Relaxed structures: I-4 ZnIn2Se4(100) on I-42m Cu2HgGeS4(001)

1 cell of ZnIn2Se4(100) on 2 of Cu2HgGeS4(001), with [010] along [100]; the film is strained by −3.7% and −4.9% in the plane and +4.9% along its normal. The learned potential PET-MAD placed the film on the substrate, for up to three pairs of terminations. DFT then relaxed up to 6 Å on each side of the interface, with the rest of the substrate held and the rest of the film rigid, and the same atoms of each slab alone.

The interface (20 Cu, 10 Ge, 10 Hg, 16 In, 40 S, 32 Se and 8 Zn atoms), relaxed in r2SCAN+rVV10:
136
Lattice="5.4911 0 0 0 10.9823 0 0 0 64" pbc="T T F"
Cu 0.001 2.759 6.683
Cu 0.001 8.25 6.683
S 3.838 1.435 6.814
S 1.667 4.066 6.813
S 3.838 6.927 6.814
S 1.667 9.557 6.813
Hg 5.489 0 8.149
Hg 5.489 5.491 8.149
Ge 2.746 2.746 8.278
Ge 2.746 8.237 8.278
S 1.494 1.497 9.671
S 4.003 3.991 9.671
S 1.494 6.988 9.671
S 4.003 9.482 9.671
Cu 2.748 5.487 10.846
Cu 2.748 10.978 10.846
Cu 0.002 2.743 10.857
Cu 0.002 8.234 10.857
S 4.255 1.236 12.047
S 1.236 4.255 12.047
S 4.255 6.727 12.047
S 1.236 9.747 12.047
Ge 0 0 13.461
Hg 2.746 2.746 13.461
Ge 0 5.491 13.461
Hg 2.746 8.237 13.461
S 1.236 1.236 14.876
S 4.255 4.255 14.876
S 1.236 6.727 14.876
S 4.255 9.747 14.876
Cu 2.746 0 16.072
Cu 0 2.746 16.072
Cu 2.746 5.491 16.072
Cu 0 8.237 16.072
S 3.981 1.51 17.267
S 1.51 3.981 17.267
S 3.981 7.001 17.267
S 1.51 9.472 17.267
Hg 0 0 18.681
Ge 2.746 2.746 18.681
Hg 0 5.491 18.681
Ge 2.746 8.237 18.681
S 1.51 1.51 20.096
S 3.981 3.981 20.096
S 1.51 7.001 20.096
S 3.981 9.472 20.096
Cu 2.746 0 21.291
Cu 0 2.746 21.291
Cu 2.746 5.491 21.291
Cu 0 8.237 21.291
S 4.255 1.236 22.487
S 1.236 4.255 22.487
S 4.255 6.727 22.487
S 1.236 9.747 22.487
Ge 0 0 23.901
Hg 2.746 2.746 23.901
Ge 0 5.491 23.901
Hg 2.746 8.237 23.901
S 1.236 1.236 25.316
S 4.255 4.255 25.316
S 1.236 6.727 25.316
S 4.255 9.747 25.316
Cu 0 2.746 26.506
Cu 2.751 5.499 26.513
Cu 5.487 8.235 26.522
Cu 2.742 10.979 26.513
S 3.998 1.498 27.691
S 1.496 3.993 27.689
S 3.987 6.995 27.721
S 1.502 9.478 27.71
Ge 2.745 2.744 29.074
Ge 2.744 8.244 29.13
Hg 0.008 5.512 29.18
Hg 0.007 10.959 29.187
S 3.834 4.057 30.548
S 1.562 6.98 30.549
S 3.904 9.53 30.538
S 1.662 1.437 30.553
Cu 0.002 2.747 30.681
Cu 5.471 8.258 31.531
Se 4.098 6.631 32.81
Se 1.228 9.901 32.905
In 2.736 8.332 34.177
In 5.214 5.833 34.91
Zn 0.261 10.62 34.895
Se 1.499 1.433 35.911
Se 3.882 3.94 36.023
Se 1.494 7.032 36.219
Se 4.226 9.342 36.152
In 0.009 2.693 37.608
Zn 2.748 5.462 37.606
In 2.757 10.883 37.605
Se 4.244 6.905 38.906
Se 1.128 9.464 39.029
Se 1.606 3.985 39.162
Se 4.016 1.411 39.285
In 0.002 5.406 40.595
In 2.75 8.189 40.592
Zn 0.003 10.962 40.594
Se 1.485 1.409 41.9
Se 3.888 3.983 42.024
Se 4.352 9.476 42.154
Se 1.27 6.902 42.276
In 0.005 2.698 43.583
Zn 2.749 5.471 43.585
In 2.748 10.897 43.586
Se 4.23 6.901 44.891
Se 1.143 9.474 45.015
Se 1.606 3.985 45.145
Se 4.016 1.411 45.267
In 0.002 5.406 46.578
In 2.75 8.189 46.575
Zn 0.003 10.962 46.577
Se 1.485 1.409 47.882
Se 3.888 3.983 48.007
Se 4.352 9.476 48.137
Se 1.27 6.902 48.259
In 0.005 2.698 49.566
Zn 2.749 5.471 49.568
In 2.748 10.897 49.569
Se 4.23 6.901 50.874
Se 1.143 9.474 50.998
Se 1.606 3.985 51.128
Se 4.016 1.411 51.25
In 2.744 8.186 52.543
In 5.466 5.388 52.567
Zn 0.024 10.958 52.558
Se 1.28 1.549 53.935
Se 3.986 3.888 54.043
Se 4.361 9.44 54.124
Se 1.251 6.936 54.23
In 3.09 0.384 55.227
Zn 2.419 5.138 55.317
In 0.013 2.848 55.976
Se 4.184 1.111 57.326
Se 1.518 4.354 57.288

The strained slab of I-4 ZnIn2Se4(100) alone (16 In, 32 Se and 8 Zn atoms), relaxed in r2SCAN+rVV10:
56
Lattice="5.4911 0 0 0 10.9823 0 0 0 38.4" pbc="T T F"
Se 4.058 6.599 6.948
Se 1.233 9.855 6.986
In 2.734 8.337 8.277
Zn 0.324 10.596 8.974
In 5.155 5.886 9.052
Se 1.5 1.43 10.043
Se 3.882 3.953 10.153
Se 4.241 9.353 10.245
Se 1.476 7.042 10.337
In 0.006 2.69 11.728
Zn 2.724 5.47 11.723
In 2.772 10.872 11.716
Se 4.234 6.905 13.025
Se 1.13 9.467 13.147
Se 1.601 3.985 13.28
Se 4.011 1.411 13.402
In 5.489 5.406 14.713
In 2.745 8.189 14.71
Zn 5.489 10.962 14.712
Se 1.48 1.409 16.017
Se 3.884 3.983 16.142
Se 4.347 9.476 16.271
Se 1.265 6.902 16.394
In 0 2.698 17.701
Zn 2.744 5.471 17.703
In 2.743 10.897 17.704
Se 4.225 6.9 19.009
Se 1.138 9.474 19.133
Se 1.601 3.985 19.263
Se 4.011 1.411 19.385
In 5.489 5.406 20.695
In 2.745 8.189 20.692
Zn 5.489 10.962 20.695
Se 1.48 1.409 22
Se 3.884 3.983 22.124
Se 4.347 9.476 22.254
Se 1.265 6.902 22.377
In 0 2.698 23.684
Zn 2.744 5.471 23.686
In 2.743 10.897 23.687
Se 4.225 6.9 24.991
Se 1.138 9.474 25.116
Se 1.601 3.985 25.246
Se 4.011 1.411 25.368
In 5.462 5.388 26.684
In 2.739 8.186 26.661
Zn 0.02 10.957 26.676
Se 1.275 1.549 28.052
Se 3.981 3.888 28.161
Se 4.356 9.44 28.242
Se 1.246 6.936 28.348
In 3.085 0.384 29.344
Zn 2.414 5.138 29.435
In 0.008 2.847 30.094
Se 4.179 1.111 31.444
Se 1.513 4.354 31.406
